Relaxed structures from a DFT study of an ordered monolayer of the phosphonic acid C6H7O3P (R-PO(OH)2 → RPO3H* + H*, R = phenyl, H* on a surface anion) on bare monoclinic WO3(001)

They can include metastable forms, forms that only their symmetry keeps from distorting, and reference structures, such as a clean host or a free molecule. Many lattices were held, and may come from another functional. Learned potentials proposed many of the starting structures, and made any amorphous part.

A slab (12 C, 14 H, 54 O, 2 P and 16 W atoms), relaxed in rev-vdW-DF2 with the first 32 atoms held:
98
Lattice="5.1873 5.2081 0 -5.2289 5.2081 0 0 0 42" pbc="T T F"
O -1.098 1.441 1.007
O -0.805 6.32 1
O -2.29 4.812 2.746
O 2.88 4.854 2.699
W -1.08 6.256 2.661
W 4.048 6.331 2.661
O -4.856 5.127 2.781
O -2.564 7.489 2.782
O 0.109 2.528 3.24
O 0.368 5.108 3.168
O 2.628 7.508 3.171
O 0.051 7.768 3.194
W 1.564 3.659 3.407
W -3.744 3.763 3.408
O 4.067 5.947 4.964
O -1.424 6.228 4.975
O 1.916 3.687 5.095
O -3.694 4.072 5.104
W -1.072 1.102 6.664
O 0.459 2.131 6.727
O -2.209 2.538 6.728
O 0.05 4.708 6.725
W -1.014 6.202 6.665
O 0.395 7.387 6.666
O 2.626 5.152 7.223
O -2.19 7.699 7.233
O -0.018 9.959 7.222
W 1.601 3.622 7.293
W -3.709 3.694 7.293
O -2.533 5.107 7.284
O -0.984 1.367 8.868
O -0.675 6.237 8.857
O 1.202 3.579 9.011
O 1.504 8.458 9
O -2.026 4.601 10.632
O 3.14 4.641 10.557
W -1.026 6.18 10.599
W 4.223 6.159 10.596
O -4.623 5.135 10.662
O -2.562 7.248 10.65
O 0.565 5.162 11.093
O 2.663 7.218 11.089
O 0.017 7.755 11.116
W 1.596 8.753 11.15
O 0.078 2.503 11.19
W 1.586 3.596 11.15
O 4.215 5.829 12.782
O -1.277 6.104 12.787
O 1.982 3.598 12.873
O -3.487 3.867 12.885
W -0.835 0.841 14.541
W -0.94 6.174 14.532
O 0.651 7.147 14.487
O 0.697 1.918 14.569
O -1.913 2.456 14.647
O 0.1 4.535 14.624
O -1.968 7.694 14.926
O 0.101 9.699 14.911
W -3.442 3.469 15.024
W 1.647 3.554 15.027
O 2.711 5.095 15.002
O -2.457 5.055 15.062
O -0.755 1.103 16.723
O -0.613 6.184 16.713
O 1.463 3.42 16.794
O 1.637 8.417 16.782
H -3.18 7.252 17.442
H 0.23 8.945 17.427
H -2.386 3.827 17.635
H 2.058 4.582 17.654
O -2.968 6.336 17.806
O -0.685 9.159 17.796
P 4.075 5.449 17.923
P -1.48 5.834 17.912
O -1.658 4.297 18.167
O 2.54 5.295 18.197
H 0.104 2.828 18.611
H 1.094 7.091 18.61
C -0.505 0.941 19.453
C 0.02 2.235 19.519
C -0.764 6.4 19.453
C 0.515 6.959 19.521
H 4.166 4.356 20.567
C 4.569 5.371 20.619
H -2.527 5.796 20.571
C -1.522 6.225 20.624
C 0.416 2.764 20.748
H 0.816 3.782 20.794
C 1.052 7.323 20.758
H 2.059 7.746 20.805
C -0.21 0.693 21.842
C 0.298 1.996 21.908
C -0.987 6.602 21.854
C 0.303 7.142 21.923
H 4.893 5.296 22.748
H -1.577 6.469 22.764
H 0.608 2.411 22.871
H 0.724 7.426 22.891

A slab (12 C, 14 H, 54 O, 2 P and 16 W atoms), relaxed in rev-vdW-DF2 with the first 32 atoms held:
98
Lattice="5.1873 5.2081 0 -5.2289 5.2081 0 0 0 42" pbc="T T F"
O -1.098 1.441 1.007
O -0.805 6.32 1
O -2.29 4.812 2.746
O 2.88 4.854 2.699
W -1.08 6.256 2.661
W 4.048 6.331 2.661
O -4.856 5.127 2.781
O -2.564 7.489 2.782
O 0.109 2.528 3.24
O 0.368 5.108 3.168
O 2.628 7.508 3.171
O 0.051 7.768 3.194
W 1.564 3.659 3.407
W -3.744 3.763 3.408
O 4.067 5.947 4.964
O -1.424 6.228 4.975
O 1.916 3.687 5.095
O -3.694 4.072 5.104
W -1.072 1.102 6.664
O 0.459 2.131 6.727
O -2.209 2.538 6.728
O 0.05 4.708 6.725
W -1.014 6.202 6.665
O 0.395 7.387 6.666
O 2.626 5.152 7.223
O -2.19 7.699 7.233
O -0.018 9.959 7.222
W 1.601 3.622 7.293
W -3.709 3.694 7.293
O -2.533 5.107 7.284
O -0.984 1.367 8.868
O -0.675 6.237 8.857
O 1.204 3.579 9.012
O 1.504 8.458 9
O -2.027 4.601 10.632
O 3.141 4.642 10.558
W -1.026 6.18 10.599
W 4.223 6.16 10.597
O -4.623 5.136 10.662
O -2.562 7.248 10.653
O 0.566 5.163 11.092
O 2.663 7.218 11.09
O 0.017 7.755 11.116
W 1.596 8.753 11.15
O 0.079 2.504 11.191
W 1.587 3.597 11.151
O 4.215 5.832 12.784
O -1.274 6.099 12.787
O 1.983 3.6 12.873
O -3.49 3.867 12.885
W -0.838 0.853 14.542
W -0.938 6.163 14.532
O 0.649 7.148 14.49
O 0.699 1.92 14.569
O -1.917 2.458 14.646
O 0.104 4.533 14.625
O -1.967 7.69 14.925
O 0.1 9.704 14.915
W -3.453 3.472 15.025
W 1.658 3.553 15.029
O 2.714 5.096 15.005
O -2.458 5.054 15.062
O -0.755 1.11 16.725
O -0.615 6.182 16.714
O 1.467 3.421 16.796
O 1.637 8.418 16.784
H -3.181 7.253 17.443
H 0.234 8.954 17.432
H -2.388 3.827 17.637
H 2.06 4.581 17.654
O -2.97 6.335 17.806
O -0.681 9.167 17.801
P 4.074 5.456 17.925
P -1.482 5.834 17.913
O -1.661 4.297 18.171
O 2.539 5.298 18.196
H 0.112 2.832 18.604
H 1.091 7.094 18.596
C -0.764 6.406 19.45
C -0.51 0.953 19.455
C 0.022 2.245 19.515
C 0.516 6.968 19.51
H 4.148 4.378 20.578
C 4.556 5.392 20.625
H -2.521 5.809 20.579
C -1.517 6.24 20.624
C 0.416 2.78 20.743
C 1.055 7.343 20.741
H 0.821 3.795 20.784
H 2.062 7.77 20.782
C -0.226 0.719 21.847
C -0.978 6.628 21.85
C 0.29 2.019 21.907
C 0.31 7.172 21.91
H 4.87 5.328 22.756
H -1.565 6.501 22.763
H 0.599 2.438 22.868
H 0.734 7.465 22.874

A slab (12 C, 14 H, 54 O, 2 P and 16 W atoms), relaxed in rev-vdW-DF2 with the first 32 atoms held:
98
Lattice="5.1873 5.2081 0 -5.2289 5.2081 0 0 0 42" pbc="T T F"
O -1.098 1.441 1.007
O -0.805 6.32 1
O -2.29 4.812 2.746
O 2.88 4.854 2.699
W -1.08 6.256 2.661
W 4.048 6.331 2.661
O -4.856 5.127 2.781
O -2.564 7.489 2.782
O 0.109 2.528 3.24
O 0.368 5.108 3.168
O 2.628 7.508 3.171
O 0.051 7.768 3.194
W 1.564 3.659 3.407
W -3.744 3.763 3.408
O 4.067 5.947 4.964
O -1.424 6.228 4.975
O 1.916 3.687 5.095
O -3.694 4.072 5.104
W -1.072 1.102 6.664
O 0.459 2.131 6.727
O -2.209 2.538 6.728
O 0.05 4.708 6.725
W -1.014 6.202 6.665
O 0.395 7.387 6.666
O 2.626 5.152 7.223
O -2.19 7.699 7.233
O -0.018 9.959 7.222
W 1.601 3.622 7.293
W -3.709 3.694 7.293
O -2.533 5.107 7.284
O -0.984 1.367 8.868
O -0.675 6.237 8.857
O 1.233 3.548 9.016
O 1.514 8.472 9.003
O 3.169 4.636 10.576
W -0.932 6.147 10.611
W 4.188 6.192 10.604
O -2.006 4.61 10.664
O -4.617 5.163 10.673
O -2.527 7.226 10.753
O 0.626 5.161 11.008
O 2.663 7.24 11.093
O 0.03 7.767 11.099
O 0.082 2.517 11.186
W 1.636 3.536 11.155
W -3.605 3.607 11.153
O 4.244 5.85 12.804
O -1.077 6.028 12.81
O 1.92 3.655 12.892
O -3.535 3.884 12.897
W -0.92 0.948 14.554
O 0.712 1.944 14.619
O -1.904 2.531 14.578
W -0.849 6.155 14.567
O 0.717 7.181 14.597
O 0.159 4.551 14.841
O -1.887 7.736 14.786
O -2.448 5.135 15.007
O 2.737 5.116 14.998
O 0.122 9.785 15.023
W 1.736 3.485 15.06
W -3.48 3.592 15.055
O -0.837 6.33 16.738
O -0.883 1.246 16.757
O 1.697 3.315 16.831
O 1.797 8.487 16.808
H 3.09 3.954 17.509
H 1.631 7.106 17.505
H 0.545 3.807 17.693
H -3.892 4.487 17.676
O 4.023 4.111 17.843
P 4.615 5.565 17.949
O 1.422 6.209 17.941
P -0.116 5.87 17.988
O -0.146 4.327 18.241
O -4.274 5.281 18.182
H -2.731 7.052 18.553
H -1.895 2.905 18.694
C -1.062 1.091 19.508
C -0.847 6.545 19.472
C -2.159 7.032 19.479
C -1.683 2.341 19.599
H -0.354 9.79 20.605
H 1.474 2.649 20.673
C 4.399 5.564 20.674
H 0.929 6.137 20.652
C -0.098 6.512 20.659
C -2.728 7.48 20.671
C -2 2.873 20.85
H -2.465 3.862 20.912
C -0.67 6.969 21.847
C 4.062 6.091 21.919
C -1.984 7.449 21.853
C -1.72 2.146 22.009
H 4.273 5.516 22.824
H -0.085 6.95 22.77
H -2.43 7.805 22.785
H -1.969 2.564 22.988

A slab (6 C, 7 H, 51 O, 1 P and 16 W atoms), relaxed in rev-vdW-DF2 with the first 32 atoms held:
81
Lattice="5.1873 5.2081 0 -5.2289 5.2081 0 0 0 42" pbc="T T F"
O -1.098 1.441 1.007
O -0.805 6.32 1
O -2.29 4.812 2.746
O 2.88 4.854 2.699
W -1.08 6.256 2.661
W 4.048 6.331 2.661
O -4.856 5.127 2.781
O -2.564 7.489 2.782
O 0.109 2.528 3.24
O 0.368 5.108 3.168
O 2.628 7.508 3.171
O 0.051 7.768 3.194
W 1.564 3.659 3.407
W -3.744 3.763 3.408
O 4.067 5.947 4.964
O -1.424 6.228 4.975
O 1.916 3.687 5.095
O -3.694 4.072 5.104
W -1.072 1.102 6.664
O 0.459 2.131 6.727
O -2.209 2.538 6.728
O 0.05 4.708 6.725
W -1.014 6.202 6.665
O 0.395 7.387 6.666
O 2.626 5.152 7.223
O -2.19 7.699 7.233
O -0.018 9.959 7.222
W 1.601 3.622 7.293
W -3.709 3.694 7.293
O -2.533 5.107 7.284
O -0.984 1.367 8.868
O -0.675 6.237 8.857
O 1.193 3.596 9.012
O 1.497 8.461 9.002
O -2.051 4.614 10.629
O 3.114 4.663 10.563
W -1.056 6.194 10.579
W 4.222 6.164 10.598
O -2.568 7.277 10.619
O -4.64 5.128 10.67
O 0.525 5.164 11.137
O 2.67 7.234 11.116
O 0.01 7.742 11.138
O 0.08 2.497 11.205
W 1.571 3.619 11.173
W 1.584 8.751 11.181
O -1.428 6.122 12.744
O 4.207 5.794 12.787
O 1.997 3.592 12.888
O -3.51 3.878 12.914
W -1.012 6.133 14.443
W -0.864 0.861 14.539
O 0.649 1.969 14.511
O -2.01 2.417 14.592
O 0.09 4.594 14.629
O 0.525 7.167 14.563
O 2.73 5.048 15.045
O 0.124 9.748 14.982
W 1.64 3.537 15.1
O -2.014 7.604 15.092
W 1.703 8.675 15.13
O -2.402 5.028 15.211
O -0.752 1.197 16.632
O 1.301 3.45 16.811
O 1.656 8.275 16.826
H 2.23 7.25 17.963
P -0.949 1.213 18.132
H 0.452 2.874 18.058
H 3.099 3.779 18.126
O 2.729 6.576 18.529
O -0.124 2.406 18.747
C -1.228 8.961 18.74
C 4.754 4.921 18.939
H -1.4 6.856 19.174
C -0.818 7.768 19.332
C -4.506 4.89 19.731
H -3.931 5.805 19.889
C 0.33 7.738 20.128
C 1.081 8.899 20.321
H 0.654 6.8 20.583
H -3.203 3.661 20.933

A slab (6 C, 7 H, 51 O, 1 P and 16 W atoms), relaxed in rev-vdW-DF2 with the first 32 atoms held:
81
Lattice="5.1873 5.2081 0 -5.2289 5.2081 0 0 0 42" pbc="T T F"
O -1.098 1.441 1.007
O -0.805 6.32 1
O -2.29 4.812 2.746
O 2.88 4.854 2.699
W -1.08 6.256 2.661
W 4.048 6.331 2.661
O -4.856 5.127 2.781
O -2.564 7.489 2.782
O 0.109 2.528 3.24
O 0.368 5.108 3.168
O 2.628 7.508 3.171
O 0.051 7.768 3.194
W 1.564 3.659 3.407
W -3.744 3.763 3.408
O 4.067 5.947 4.964
O -1.424 6.228 4.975
O 1.916 3.687 5.095
O -3.694 4.072 5.104
W -1.072 1.102 6.664
O 0.459 2.131 6.727
O -2.209 2.538 6.728
O 0.05 4.708 6.725
W -1.014 6.202 6.665
O 0.395 7.387 6.666
O 2.626 5.152 7.223
O -2.19 7.699 7.233
O -0.018 9.959 7.222
W 1.601 3.622 7.293
W -3.709 3.694 7.293
O -2.533 5.107 7.284
O -0.984 1.367 8.868
O -0.675 6.237 8.857
O 1.196 3.592 9.012
O 1.496 8.46 9.002
O -2.052 4.61 10.627
O 3.114 4.658 10.563
W -1.054 6.185 10.579
W 4.22 6.163 10.598
O -2.568 7.269 10.622
O -4.642 5.123 10.668
O 0.527 5.157 11.134
O 2.667 7.23 11.111
O 0.009 7.738 11.141
O 0.082 2.492 11.207
W 1.575 3.611 11.174
W 1.581 8.748 11.18
O -1.418 6.107 12.745
O 4.208 5.797 12.786
O 2 3.589 12.89
O -3.51 3.877 12.913
W -0.999 6.122 14.443
W -0.863 0.872 14.537
O 0.655 1.972 14.515
O -2.008 2.419 14.589
O 0.101 4.589 14.642
O 0.532 7.165 14.557
O 2.739 5.048 15.048
O 0.127 9.752 14.981
W 1.659 3.53 15.113
O -2.003 7.597 15.095
W 1.698 8.68 15.128
O -2.396 5.024 15.213
O -0.75 1.204 16.63
O 1.322 3.446 16.825
O 1.648 8.276 16.823
H 2.207 7.241 17.953
P -0.964 1.238 18.128
H 0.421 2.912 18.055
H 3.138 3.777 18.184
O 2.708 6.564 18.514
O -0.184 2.466 18.734
C -1.18 8.991 18.787
C 4.777 4.971 18.956
H -1.303 6.893 19.268
C -0.739 7.82 19.4
C -4.471 4.98 19.73
H -3.913 5.909 19.862
C 0.421 7.83 20.18
C 1.149 9.01 20.339
H 0.769 6.909 20.65
H -3.126 3.804 20.939

A slab (6 C, 7 H, 51 O, 1 P and 16 W atoms), relaxed in rev-vdW-DF2 with the first 32 atoms held:
81
Lattice="5.1873 5.2081 0 -5.2289 5.2081 0 0 0 42" pbc="T T F"
O -1.098 1.441 1.007
O -0.805 6.32 1
O -2.29 4.812 2.746
O 2.88 4.854 2.699
W -1.08 6.256 2.661
W 4.048 6.331 2.661
O -4.856 5.127 2.781
O -2.564 7.489 2.782
O 0.109 2.528 3.24
O 0.368 5.108 3.168
O 2.628 7.508 3.171
O 0.051 7.768 3.194
W 1.564 3.659 3.407
W -3.744 3.763 3.408
O 4.067 5.947 4.964
O -1.424 6.228 4.975
O 1.916 3.687 5.095
O -3.694 4.072 5.104
W -1.072 1.102 6.664
O 0.459 2.131 6.727
O -2.209 2.538 6.728
O 0.05 4.708 6.725
W -1.014 6.202 6.665
O 0.395 7.387 6.666
O 2.626 5.152 7.223
O -2.19 7.699 7.233
O -0.018 9.959 7.222
W 1.601 3.622 7.293
W -3.709 3.694 7.293
O -2.533 5.107 7.284
O -0.984 1.367 8.868
O -0.675 6.237 8.857
O 1.203 3.569 9.013
O 1.517 8.452 9
O 3.123 4.639 10.544
O -2.025 4.602 10.645
O -4.624 5.114 10.63
W 4.228 6.133 10.576
W -1.011 6.181 10.602
O -2.548 7.247 10.662
O 0.56 5.14 11.109
O 2.689 7.22 11.133
O 0.037 7.738 11.127
O 0.089 2.466 11.219
W 1.584 3.573 11.18
W 1.617 8.749 11.174
O 4.233 5.693 12.731
O -1.285 6.089 12.802
O 1.997 3.581 12.898
O -3.517 3.904 12.904
W 4.286 6.049 14.442
O 0.602 7.231 14.447
W -0.897 6.118 14.536
O -1.959 2.384 14.62
O 0.173 4.552 14.587
O 0.615 1.916 14.654
O -2.007 7.627 14.998
W -3.498 3.502 15.108
W 1.688 3.499 15.134
O -2.408 5.005 15.114
O 2.78 5.075 15.124
O 0.106 9.796 15.106
O -0.51 6.172 16.627
O 1.364 3.425 16.845
O 1.696 8.29 16.804
H 0.337 3.995 17.991
H 1.163 7.411 18.039
P -0.491 6.002 18.13
H -3.135 4.862 18.169
O -0.339 4.498 18.549
O 0.708 6.828 18.731
C -3.154 5.773 18.77
C -1.985 6.53 18.941
H -0.022 0.393 19.243
C 0.891 0.979 19.378
C -2.007 7.7 19.714
H -1.091 8.279 19.848
C 0.87 2.139 20.156
C 2.033 2.896 20.32
H -0.06 2.466 20.624
H 2.011 3.808 20.919
